Relaxed crystal structures

BaPb3Cl4F4 (P4mm), relaxed in HSE06:
{"group": "P4mm", "cell": {"a": 4.197, "c": 14.561}, "sites": [["Ba", "1a", 0, 0, 0], ["Pb", "1a", 0, 0, 0.4985], ["Pb", "1b", 0.5, 0.5, 0.2089], ["Pb", "1b", 0.5, 0.5, 0.6986], ["Cl", "1a", 0, 0, 0.2824], ["Cl", "1a", 0, 0, 0.7721], ["Cl", "1b", 0.5, 0.5, 0.4291], ["Cl", "1b", 0.5, 0.5, 0.9218], ["F", "2c", 0.5, 0, 0.1093], ["F", "2c", 0.5, 0, 0.6]]}

PbBrF (P4/nmm), relaxed in HSE06:
{"group": "P4/nmm", "origin": 1, "cell": {"a": 4.154, "c": 8.053}, "sites": [["F", "2a", 0, 0, 0], ["Pb", "2c", 0, 0.5, 0.1844], ["Br", "2c", 0, 0.5, 0.6587]]}

Pb2ThF8 (P4/mmm), relaxed in HSE06:
{"group": "P4/mmm", "cell": {"a": 5.712, "c": 6.663}, "sites": [["Pb", "1a", 0, 0, 0], ["Pb", "1d", 0.5, 0.5, 0.5], ["Th", "1b", 0, 0, 0.5], ["F", "8r", 0.2281, 0.2281, 0.2893]]}
